Relaxed crystal structures

MnFe14Si (Pm-3m), relaxed in r2SCAN:
{"group": "Pm-3m", "cell": {"a": 5.747}, "sites": [["Si", "1a", 0, 0, 0], ["Mn", "1b", 0.5, 0.5, 0.5], ["Fe", "3c", 0, 0.5, 0.5], ["Fe", "3d", 0.5, 0, 0], ["Fe", "8g", 0.2474, 0.2474, 0.2474]]}
